Relaxed structures from a DFT study of an O vacancy near the interface of amorphous Al2O3 on β-Ga2O3(-201)

They can include metastable forms and reference structures, such as a clean host or a free molecule. Learned potentials proposed many of the starting structures, and made any amorphous part.

A periodic cell (Al48Ga60O161, charge -1, net moment 1 μB), relaxed in r2SCAN:
269
Lattice="10.5862 0 0 0.3246 10.5813 0 0 0 25.3893" pbc="T T T"
Ga 3.672 6.911 0.032
Al 0.476 9.951 0.033
Ga 6.01 8.723 0.116
Ga 9.922 2.314 0.328
Ga 7.871 0.172 0.447
Ga 2.032 4.2 0.685
O 5.417 6.925 0.679
O 7.637 9.084 1.006
O 1.017 2.666 1.103
O 6.177 4.028 1.124
O 0.466 5.502 1.086
O 8.424 6.122 1.123
O 4.767 9.919 1.095
O 9.617 0.478 1.173
O 6.644 1.433 1.242
O 3.871 1.86 1.244
O 2.611 7.666 1.282
O 10.491 8.479 1.295
O 1.85 10.4 1.312
O 8.779 3.376 1.382
Ga 6.396 5.846 1.963
Ga 4.202 3.736 2.059
Ga 1.018 7.121 2.217
Ga 8.68 7.978 2.161
Ga 3.2 9.252 2.195
Ga 2.029 1.549 2.26
Ga 5.049 0.772 2.425
Ga 7.231 2.89 2.479
Ga 9.355 4.926 2.472
Ga 10.819 10.058 2.629
O 4.849 5.293 3.029
O 7.065 7.331 3.069
O 3.298 0.339 3.298
O 5.474 2.516 3.313
O 2.737 3.099 3.281
O 7.631 4.624 3.342
O 9.867 6.692 3.255
O 2.048 5.975 3.419
O 4.271 8.15 3.41
O 1.481 8.785 3.398
O 9.227 9.41 3.435
O 0.593 1.019 3.505
O 6.44 10.222 3.49
O 8.297 1.738 3.577
O 10.489 3.892 3.56
Ga 3.747 6.468 3.961
Ga 5.973 8.498 4.009
Ga 1.623 4.311 4.095
Ga 7.774 0.072 4.153
Ga 9.978 2.227 4.15
Ga 9.739 6.864 5.132
Ga 3.173 0.51 5.16
Ga 5.353 2.637 5.178
Ga 7.545 4.75 5.201
Ga 1.366 8.934 5.244
O 4.881 0.943 5.706
O 7.055 3.062 5.74
O 9.25 5.186 5.725
O 0.837 7.256 5.739
O 3.052 9.414 5.747
O 4.205 3.831 5.937
O 6.388 5.951 5.924
O 3.646 6.587 5.864
O 8.588 8.041 5.938
O 5.848 8.693 5.89
O 7.672 0.243 5.992
O 2.042 1.698 5.975
O 9.85 2.37 5.997
O 1.466 4.471 5.951
O 10.776 10.146 5.979
Ga 4.838 5.367 6.94
Ga 4.084 8.337 6.94
Ga 0.485 1.115 6.989
Ga 8.089 2.013 7.011
Ga 2.664 3.236 6.979
Ga 10.273 4.127 6.994
Ga 1.882 6.218 6.966
Ga 7.037 7.473 6.953
Ga 9.218 9.571 6.985
Ga 6.24 10.47 6.97
O 9.303 0.761 8.005
O 6.534 1.428 8.009
O 0.902 2.885 8.001
O 8.716 3.555 8.02
O 3.095 5.009 7.99
O 0.334 5.644 8.018
O 5.268 7.11 7.972
O 2.517 7.763 7.964
O 7.447 9.216 7.988
O 4.704 9.876 7.98
O 1.526 0.052 8.227
O 3.709 2.18 8.214
O 5.878 4.312 8.213
O 8.068 6.413 8.216
O 10.255 8.512 8.226
Ga 3.228 0.492 8.764
Ga 5.394 2.634 8.79
Ga 7.564 4.749 8.807
Ga 9.762 6.836 8.798
Ga 1.37 8.945 8.777
Ga 5.165 7.25 9.838
Ga 7.341 9.359 9.848
Ga 9.188 0.907 9.858
Ga 0.781 3.041 9.855
Ga 2.973 5.149 9.856
O 0.296 1.357 10.425
O 2.481 3.468 10.42
O 4.663 5.586 10.447
O 6.853 7.684 10.436
O 9.028 9.807 10.43
O 3.114 0.637 10.632
O 8.033 2.111 10.639
O 10.209 4.237 10.64
O 4 8.437 10.621
O 1.247 9.088 10.643
O 6.181 10.569 10.615
O 5.288 2.772 10.66
O 7.463 4.893 10.681
O 1.821 6.337 10.67
O 9.656 6.988 10.67
Ga 1.349 0.277 11.629
Ga 6.476 1.526 11.641
Ga 4.636 9.98 11.619
Ga 3.528 2.409 11.663
Ga 8.66 3.655 11.657
Ga 5.694 4.529 11.71
Ga 0.253 5.764 11.683
Ga 7.885 6.631 11.713
Ga 2.451 7.871 11.66
Ga 10.079 8.735 11.668
O 10.705 10.282 12.647
O 4.732 1.175 12.718
O 1.986 1.803 12.656
O 6.928 3.301 12.743
O 4.128 3.952 12.682
O 6.323 6.064 12.725
O 8.526 8.171 12.682
O 2.874 9.611 12.672
O 7.509 0.456 12.85
O 9.703 2.589 12.85
O 9.116 5.417 12.783
O 0.682 7.537 12.79
O 5.671 8.919 12.846
O 1.29 4.686 12.866
O 3.454 6.852 12.96
Ga 9.213 0.904 13.346
Ga 0.819 3.003 13.388
Ga 7.361 9.355 13.409
Ga 2.964 5.152 13.455
Ga 5.155 7.273 13.466
Al 2.795 9.743 14.435
Al 4.671 1.222 14.514
Al 6.888 3.39 14.533
Al 9.143 5.501 14.598
Al 0.567 7.651 14.596
O 6.298 1.772 15.01
O 4.45 10.167 14.951
O 8.543 3.884 15.093
O 0.191 5.985 15.126
O 1.298 0.255 15.154
O 9.086 0.994 15.19
O 0.741 2.929 15.224
O 5.67 4.537 15.22
O 2.168 8.248 15.163
O 2.883 5.059 15.27
O 8.02 6.684 15.327
O 5.337 7.382 15.32
O 7.269 9.499 15.257
O 3.531 2.32 15.361
O 9.995 8.764 15.402
Al 6.436 6.078 15.921
Al 1.862 1.729 16.005
Al 7.315 0.679 16.109
Al 4.067 3.909 16.1
Al 9.648 2.742 16.215
Al 5.57 9.064 16.162
Al 10.504 10.366 16.172
Al 1.365 5.169 16.444
Al 8.468 8.303 16.421
Al 2.347 8.324 16.964
O 5.656 0.138 17.064
O 0.11 1.388 17.128
O 7.983 2.256 17.086
O 10.488 4.188 17.192
O 8.734 10.209 17.233
O 6.762 8.091 17.338
O 3.955 9.063 17.259
O 2.654 4.185 17.437
O 6.929 5.259 17.402
O 1.516 6.795 17.35
O 2.61 1.052 17.544
O 1.045 9.469 17.459
O 5.098 3.519 17.674
O 9.322 7.201 17.706
Al 4.1 0.159 17.906
Al 6.981 3.415 18.095
Al 1.083 0.444 18.284
Al 8.214 5.957 18.36
Al 3.814 4.127 18.728
Al 0.338 7.435 18.688
Al 7.814 0.564 18.807
Al 10.23 4.122 18.924
O 8.476 4.272 18.989
Al 6.649 8.293 19.107
O 6.637 1.931 19.179
O 10.728 5.76 19.565
O 2.121 7.931 19.619
O 4.378 0.468 19.653
O 4.179 5.577 19.66
O 7.5 6.826 19.722
O 4.941 8.36 19.691
O 7.565 9.654 19.701
O 9.164 0.708 19.88
O 0.478 2.899 19.875
O 10.314 8.601 19.921
O 1.183 0.204 19.956
O 3.492 2.957 20.013
Al 3.627 7.198 20.102
Al 5.223 2.085 20.278
Al 1.95 3.087 20.842
Al 1.246 9.132 20.835
Al 4.438 9.734 20.774
Al 10.538 1.296 20.909
Al 9.071 9.626 20.868
O 5.82 3.738 20.968
Al 5.044 5.319 21.341
Al 0.346 5.83 21.315
Al 8.013 6.508 21.393
O 1.679 4.672 21.707
O 2.935 9.463 21.74
O 9.259 5.246 21.839
O 4.125 6.898 21.784
O 8.671 8.041 21.933
O 10.62 10.254 21.915
O 5.406 1.491 21.972
O 1.582 1.853 21.985
O 0.934 7.335 21.998
O 5.586 9.338 22.044
O 6.433 6.253 22.07
O 9.504 2.218 22.229
O 8.163 10.571 22.306
Al 6.181 0.089 22.739
Al 5.619 3.15 22.767
O 4.311 4.438 22.775
Al 5.523 7.678 22.792
Al 8.902 3.739 22.897
Al 9.274 0.658 23.224
Al 2.668 4.753 23.209
O 7.206 3.705 23.483
Al 3.095 9.488 23.518
Al 1.751 1.775 23.717
Al 1.009 7.393 23.728
Al 8.659 8.277 23.691
O 6.934 7.982 23.978
O 3.064 0.572 24.097
O 4.276 8.25 24.125
O 2.127 3.433 24.221
O 2.305 6.201 24.195
O 9.914 7.018 24.235
O 1.553 8.973 24.254
O 0.253 1.046 24.359
O 5.282 2.429 24.408
O 9.771 4.114 24.405
O 9.449 9.721 24.388
O 6.188 10.502 24.481
O 8.272 1.661 24.662
Al 4.505 0.979 25.145
Al 6.842 2.884 25.151
Al 9.675 5.624 25.309

A periodic cell (Al48Ga60O161, charge +2), relaxed in r2SCAN:
269
Lattice="10.5862 0 0 0.3246 10.5813 0 0 0 25.3893" pbc="T T T"
Al 0.422 9.919 0.01
Ga 5.987 8.716 0.084
Ga 9.739 2.194 0.279
Ga 7.769 0.118 0.393
O 5.352 6.934 0.655
Ga 1.538 4.049 0.792
O 7.578 9.053 1.038
O 0.782 2.461 1.099
O 0.408 5.484 1.095
O 8.371 6.087 1.123
O 4.744 9.916 1.131
O 9.53 0.413 1.168
O 8.555 3.351 1.238
O 6.045 4.047 1.179
O 6.593 1.39 1.328
O 3.851 1.896 1.263
O 2.595 7.664 1.321
O 10.45 8.46 1.302
O 1.827 10.362 1.294
Ga 6.308 5.892 1.955
Ga 2.01 1.449 2.128
Ga 4.44 3.612 2.202
Ga 8.643 7.995 2.181
Ga 3.186 9.244 2.22
Ga 0.975 7.216 2.256
Ga 5.059 0.687 2.435
Ga 7.236 2.809 2.538
O 2.527 3.64 2.525
Ga 9.217 4.962 2.487
Ga 10.774 10.093 2.631
O 4.768 5.325 3.009
O 7.032 7.302 3.083
O 3.277 0.424 3.305
O 9.814 6.692 3.258
O 5.43 2.48 3.403
O 10.438 3.882 3.439
O 7.574 4.559 3.364
O 1.987 6.121 3.447
O 4.27 8.175 3.426
O 1.456 8.845 3.405
O 0.623 1.054 3.474
O 9.219 9.396 3.457
O 6.445 10.194 3.539
O 8.334 1.7 3.585
Ga 1.509 4.464 4.005
Ga 3.714 6.51 3.983
Ga 5.972 8.478 4.056
Ga 7.779 0.05 4.199
Ga 10.003 2.228 4.165
Ga 3.171 0.487 5.192
Ga 7.531 4.737 5.235
Ga 9.708 6.879 5.152
Ga 5.374 2.591 5.306
Ga 1.341 8.949 5.265
O 4.885 0.893 5.719
O 7.085 3.031 5.735
O 9.257 5.167 5.669
O 0.817 7.263 5.719
O 3.049 9.389 5.726
O 2.036 1.719 5.919
O 4.186 3.829 5.886
O 1.468 4.461 5.851
O 6.371 5.947 5.915
O 3.632 6.583 5.861
O 8.557 8.053 5.934
O 5.836 8.673 5.913
O 7.667 0.24 6.017
O 9.86 2.382 5.989
O 10.753 10.171 5.962
Ga 4.822 5.367 6.949
Ga 0.485 1.126 6.996
Ga 8.092 2.002 7.048
Ga 2.651 3.243 6.964
Ga 10.255 4.126 6.988
Ga 1.872 6.232 6.955
Ga 7.023 7.466 6.984
Ga 4.075 8.339 6.967
Ga 9.211 9.574 7.014
Ga 6.241 10.452 7.017
O 2.499 7.769 7.943
O 9.309 0.768 8.01
O 6.515 1.437 7.998
O 0.908 2.9 7.973
O 8.705 3.565 7.997
O 3.074 5.002 7.957
O 0.323 5.647 7.961
O 5.256 7.099 7.974
O 7.444 9.209 8.003
O 4.688 9.873 7.982
O 1.54 0.043 8.18
O 3.717 2.168 8.163
O 5.881 4.289 8.168
O 8.082 6.388 8.181
O 10.267 8.494 8.194
Ga 3.223 0.499 8.775
Ga 5.378 2.634 8.809
Ga 7.551 4.745 8.816
Ga 9.764 6.828 8.802
Ga 1.366 8.952 8.785
Ga 9.195 0.906 9.884
Ga 0.787 3.042 9.856
Ga 2.972 5.147 9.854
Ga 5.165 7.247 9.859
Ga 7.345 9.356 9.882
O 0.319 1.346 10.381
O 2.498 3.455 10.373
O 4.674 5.566 10.403
O 6.868 7.664 10.403
O 9.049 9.793 10.398
O 3.117 0.641 10.621
O 8.03 2.118 10.614
O 10.208 4.244 10.605
O 1.817 6.345 10.632
O 3.997 8.444 10.6
O 1.253 9.092 10.63
O 6.18 10.577 10.597
O 5.287 2.772 10.654
O 7.462 4.889 10.667
O 9.663 6.984 10.653
Ga 1.353 0.284 11.637
Ga 6.48 1.53 11.65
Ga 4.638 9.986 11.625
Ga 3.528 2.416 11.67
Ga 8.665 3.658 11.656
Ga 5.693 4.532 11.716
Ga 0.258 5.764 11.68
Ga 7.888 6.628 11.719
Ga 2.453 7.872 11.659
Ga 10.086 8.736 11.673
O 1.981 1.817 12.632
O 10.703 10.293 12.622
O 4.736 1.178 12.707
O 6.932 3.301 12.731
O 4.121 3.963 12.659
O 6.316 6.072 12.696
O 8.524 8.177 12.655
O 2.88 9.616 12.661
O 7.527 0.447 12.822
O 9.718 2.582 12.818
O 1.304 4.681 12.835
O 9.121 5.413 12.768
O 0.691 7.537 12.774
O 5.685 8.911 12.816
O 3.464 6.844 12.93
Ga 9.22 0.908 13.355
Ga 0.819 3.011 13.395
Ga 7.366 9.356 13.411
Ga 2.965 5.156 13.463
Ga 5.155 7.278 13.467
Al 2.808 9.749 14.435
Al 4.684 1.226 14.514
Al 6.896 3.392 14.533
Al 9.155 5.497 14.6
Al 0.582 7.65 14.597
O 4.469 10.167 14.938
O 6.315 1.769 14.995
O 1.311 0.264 15.144
O 8.556 3.875 15.086
O 0.206 5.981 15.115
O 9.096 0.998 15.189
O 0.747 2.937 15.222
O 5.676 4.54 15.208
O 2.185 8.248 15.154
O 7.278 9.501 15.247
O 3.544 2.328 15.349
O 2.891 5.064 15.271
O 8.031 6.685 15.313
O 5.344 7.385 15.308
O 10.011 8.766 15.393
Al 6.447 6.083 15.916
Al 1.876 1.737 15.999
Al 7.328 0.675 16.1
Al 4.077 3.914 16.104
Al 9.658 2.744 16.226
Al 5.58 9.066 16.158
Al 10.514 10.366 16.178
Al 8.486 8.305 16.418
Al 1.374 5.173 16.451
Al 2.367 8.331 16.958
O 5.682 0.143 17.067
O 0.124 1.395 17.129
O 7.988 2.24 17.105
O 10.495 4.19 17.203
O 8.749 10.201 17.223
O 6.769 8.08 17.322
O 3.975 9.075 17.261
O 2.656 4.186 17.438
O 6.948 5.245 17.384
O 1.534 6.803 17.356
O 2.632 1.066 17.54
O 1.068 9.478 17.462
O 5.099 3.533 17.684
O 9.34 7.198 17.706
Al 4.123 0.176 17.904
Al 6.983 3.421 18.096
Al 1.11 0.456 18.274
Al 8.223 5.954 18.341
Al 3.807 4.127 18.736
Al 0.353 7.433 18.687
Al 7.796 0.583 18.783
Al 10.242 4.13 18.936
O 8.487 4.281 19.002
Al 6.647 8.286 19.088
O 6.632 1.955 19.203
O 0.18 5.758 19.587
O 2.134 7.959 19.64
O 4.389 0.483 19.661
O 4.159 5.567 19.704
O 7.494 6.818 19.7
O 4.948 8.351 19.714
O 7.557 9.655 19.68
O 9.138 0.71 19.88
O 0.476 2.926 19.941
O 10.33 8.612 19.915
O 1.179 0.264 19.962
O 3.496 2.971 20.046
Al 3.625 7.199 20.119
Al 5.226 2.098 20.308
Al 1.254 9.175 20.806
Al 9.06 9.613 20.821
Al 4.441 9.742 20.762
Al 10.5 1.319 20.878
Al 1.965 3.097 20.894
O 5.822 3.746 21.034
Al 0.357 5.817 21.335
Al 5.02 5.316 21.371
Al 8.004 6.481 21.356
O 2.929 9.506 21.738
O 1.668 4.657 21.825
O 4.106 6.905 21.825
O 9.261 5.238 21.851
O 8.669 8.014 21.899
O 10.626 10.261 21.903
O 5.414 1.51 22.023
O 0.946 7.31 22.028
O 1.627 1.917 22.097
O 6.426 6.257 22.06
O 5.572 9.361 22.058
O 9.489 2.205 22.243
O 8.159 10.527 22.304
Al 6.186 0.095 22.739
Al 5.643 3.17 22.806
Al 5.528 7.689 22.752
Al 8.913 3.744 22.882
O 4.306 4.438 22.85
Al 9.278 0.612 23.174
Al 2.673 4.751 23.302
O 7.237 3.755 23.543
Al 3.066 9.552 23.498
Al 8.642 8.265 23.636
Al 0.999 7.383 23.738
Al 1.731 1.8 23.809
O 6.921 7.98 23.973
O 4.279 8.344 24.121
O 3.055 0.608 24.166
O 9.897 7.013 24.247
O 2.309 6.196 24.307
O 1.556 8.961 24.274
O 0.217 1.009 24.357
O 9.798 4.088 24.418
O 9.42 9.69 24.382
O 5.333 2.461 24.469
O 2.175 3.48 24.48
O 6.215 10.51 24.519
O 8.195 1.608 24.645
Al 4.531 1.021 25.151
Al 6.899 2.958 25.195
Al 9.604 5.617 25.277
Ga 3.631 7.087 25.361

A periodic cell (Al48Ga60O161, charge +1, net moment 1 μB), relaxed in r2SCAN:
269
Lattice="10.5862 0 0 0.3246 10.5813 0 0 0 25.3893" pbc="T T T"
Ga 3.642 7.014 0
Al 0.454 9.955 0.03
Ga 5.994 8.734 0.096
Ga 9.851 2.278 0.32
Ga 7.837 0.154 0.43
Ga 1.749 4.206 0.605
O 5.375 6.933 0.663
O 7.601 9.081 1.027
O 0.942 2.635 1.107
O 0.387 5.514 1.083
O 8.356 6.113 1.133
O 4.746 9.932 1.109
O 9.585 0.468 1.181
O 6.12 4.009 1.171
O 6.624 1.412 1.289
O 3.871 1.908 1.261
O 2.589 7.676 1.301
O 10.466 8.48 1.308
O 1.836 10.411 1.32
O 8.724 3.38 1.366
Ga 6.36 5.863 1.941
Ga 2.02 1.55 2.245
Ga 4.356 3.603 2.229
Ga 0.985 7.16 2.237
Ga 8.648 7.99 2.177
Ga 3.177 9.263 2.212
Ga 5.063 0.715 2.424
Ga 7.252 2.854 2.507
Ga 9.302 4.932 2.482
Ga 10.798 10.076 2.635
O 4.79 5.301 2.989
O 7.035 7.315 3.08
O 2.702 3.187 3.166
O 3.296 0.365 3.304
O 9.832 6.691 3.257
O 5.484 2.477 3.38
O 7.603 4.597 3.362
O 2.016 5.993 3.395
O 4.258 8.152 3.413
O 1.464 8.804 3.406
O 9.219 9.403 3.45
O 0.597 1.032 3.503
O 10.468 3.889 3.536
O 6.439 10.198 3.52
O 8.309 1.716 3.595
Ga 3.709 6.479 3.954
Ga 5.956 8.481 4.031
Ga 1.587 4.341 4.082
Ga 7.772 0.057 4.179
Ga 9.983 2.228 4.167
Ga 9.725 6.863 5.141
Ga 3.171 0.497 5.174
Ga 7.541 4.74 5.221
Ga 5.372 2.602 5.263
Ga 1.353 8.935 5.258
O 4.881 0.909 5.721
O 9.251 5.176 5.713
O 0.832 7.247 5.718
O 3.05 9.399 5.736
O 7.076 3.045 5.752
O 3.636 6.574 5.848
O 4.201 3.821 5.925
O 1.464 4.466 5.932
O 6.378 5.941 5.921
O 8.574 8.039 5.937
O 5.839 8.674 5.9
O 7.667 0.234 6.008
O 2.04 1.701 5.957
O 9.855 2.369 6.004
O 10.765 10.149 5.976
Ga 4.829 5.362 6.945
Ga 4.078 8.331 6.946
Ga 0.486 1.115 6.997
Ga 8.095 2.002 7.036
Ga 2.657 3.234 6.983
Ga 10.267 4.123 7
Ga 1.874 6.214 6.961
Ga 7.029 7.462 6.966
Ga 9.212 9.566 6.999
Ga 6.241 10.453 6.996
O 2.505 7.761 7.943
O 9.304 0.757 8.01
O 6.525 1.427 8.004
O 0.905 2.884 7.995
O 8.713 3.555 8.017
O 3.088 5.004 7.978
O 0.327 5.644 7.998
O 5.256 7.099 7.969
O 7.442 9.205 7.994
O 4.694 9.866 7.979
O 1.534 0.039 8.203
O 3.715 2.166 8.191
O 5.881 4.295 8.191
O 8.071 6.396 8.198
O 10.26 8.496 8.205
Ga 3.225 0.487 8.768
Ga 5.387 2.629 8.8
Ga 7.556 4.742 8.811
Ga 9.758 6.829 8.8
Ga 1.367 8.941 8.777
Ga 5.16 7.245 9.845
Ga 9.188 0.902 9.873
Ga 0.78 3.037 9.861
Ga 2.97 5.145 9.857
Ga 7.338 9.353 9.865
O 0.304 1.345 10.399
O 2.488 3.457 10.392
O 4.667 5.573 10.42
O 6.856 7.669 10.412
O 9.035 9.794 10.406
O 3.112 0.633 10.621
O 8.026 2.111 10.62
O 10.204 4.238 10.618
O 1.815 6.339 10.644
O 3.993 8.438 10.601
O 1.246 9.085 10.629
O 6.176 10.571 10.598
O 5.285 2.769 10.653
O 7.46 4.888 10.67
O 9.655 6.983 10.657
Ga 1.347 0.276 11.629
Ga 6.473 1.525 11.643
Ga 4.633 9.98 11.619
Ga 3.525 2.409 11.663
Ga 8.658 3.654 11.654
Ga 5.69 4.528 11.711
Ga 0.251 5.762 11.679
Ga 7.881 6.627 11.713
Ga 2.447 7.868 11.656
Ga 10.078 8.731 11.666
O 1.978 1.808 12.635
O 10.699 10.284 12.625
O 4.729 1.172 12.705
O 6.925 3.298 12.73
O 4.119 3.956 12.662
O 6.314 6.067 12.702
O 8.519 8.172 12.66
O 2.872 9.61 12.659
O 7.516 0.446 12.825
O 9.708 2.58 12.823
O 1.294 4.679 12.84
O 9.113 5.413 12.768
O 0.681 7.534 12.775
O 5.676 8.911 12.821
O 3.456 6.844 12.935
Ga 9.212 0.902 13.347
Ga 0.814 3.004 13.386
Ga 7.359 9.353 13.408
Ga 2.959 5.152 13.454
Ga 5.15 7.274 13.462
Al 2.795 9.744 14.429
Al 4.672 1.221 14.51
Al 6.887 3.389 14.528
Al 9.142 5.499 14.594
Al 0.567 7.65 14.591
O 4.454 10.163 14.933
O 6.301 1.768 14.992
O 1.298 0.258 15.139
O 8.545 3.879 15.076
O 0.193 5.983 15.111
O 2.17 8.246 15.15
O 9.083 0.993 15.182
O 0.737 2.931 15.215
O 5.667 4.537 15.203
O 7.267 9.499 15.247
O 3.53 2.322 15.346
O 2.881 5.06 15.263
O 8.017 6.685 15.31
O 5.333 7.383 15.307
O 9.993 8.766 15.389
Al 6.434 6.079 15.91
Al 1.861 1.731 15.995
Al 7.312 0.68 16.102
Al 4.066 3.91 16.095
Al 9.645 2.744 16.212
Al 5.566 9.065 16.156
Al 10.5 10.366 16.169
Al 1.363 5.172 16.442
Al 8.466 8.305 16.413
Al 2.349 8.327 16.953
O 5.658 0.143 17.054
O 0.109 1.39 17.119
O 7.978 2.256 17.08
O 10.483 4.19 17.185
O 8.732 10.209 17.226
O 1.515 6.8 17.346
O 6.756 8.09 17.326
O 3.956 9.069 17.253
O 2.65 4.189 17.431
O 6.93 5.256 17.386
O 2.612 1.058 17.535
O 1.046 9.471 17.453
O 5.093 3.526 17.668
O 9.319 7.204 17.698
Al 4.103 0.168 17.897
Al 6.976 3.42 18.085
Al 1.087 0.449 18.271
Al 8.209 5.959 18.345
Al 3.81 4.132 18.723
Al 0.333 7.439 18.678
Al 7.798 0.57 18.796
Al 10.223 4.128 18.917
O 8.469 4.278 18.986
Al 6.639 8.292 19.094
O 6.629 1.942 19.178
O 4.375 0.476 19.649
O 10.724 5.765 19.563
O 2.115 7.94 19.628
O 4.172 5.577 19.672
O 7.489 6.825 19.707
O 4.934 8.357 19.701
O 7.551 9.656 19.693
O 1.167 0.227 19.949
O 9.139 0.71 19.888
O 0.462 2.91 19.886
O 10.311 8.607 19.917
O 3.491 2.966 20.017
Al 3.616 7.199 20.105
Al 5.219 2.091 20.28
Al 1.946 3.092 20.837
Al 1.24 9.155 20.813
Al 9.058 9.624 20.845
Al 4.428 9.741 20.762
Al 10.517 1.31 20.893
O 5.819 3.744 20.988
Al 5.037 5.323 21.341
Al 0.338 5.829 21.309
Al 8.003 6.505 21.371
O 1.673 4.675 21.718
O 2.919 9.485 21.734
O 9.25 5.248 21.843
O 4.103 6.899 21.802
O 8.661 8.039 21.914
O 10.613 10.262 21.915
O 5.401 1.503 21.986
O 1.576 1.873 21.998
O 0.926 7.32 22.017
O 6.424 6.265 22.062
O 5.563 9.354 22.05
O 9.486 2.219 22.241
O 8.151 10.55 22.322
Al 6.168 0.096 22.738
Al 5.619 3.163 22.77
O 4.31 4.449 22.797
Al 5.513 7.687 22.769
Al 8.892 3.75 22.889
Al 9.268 0.648 23.203
Al 2.67 4.782 23.2
O 7.203 3.728 23.511
Al 3.068 9.522 23.501
Al 1.726 1.788 23.719
Al 0.979 7.398 23.735
Al 8.636 8.3 23.657
O 6.916 7.994 23.974
O 3.042 0.597 24.119
O 4.263 8.3 24.121
O 2.107 3.464 24.246
O 2.292 6.199 24.248
O 9.878 7.037 24.245
O 1.542 8.975 24.267
O 0.231 1.05 24.366
O 5.278 2.448 24.424
O 9.759 4.122 24.415
O 9.427 9.727 24.399
O 6.182 10.518 24.499
O 8.237 1.662 24.681
Al 4.494 1.007 25.142
Al 6.836 2.904 25.158
Al 9.588 5.643 25.29
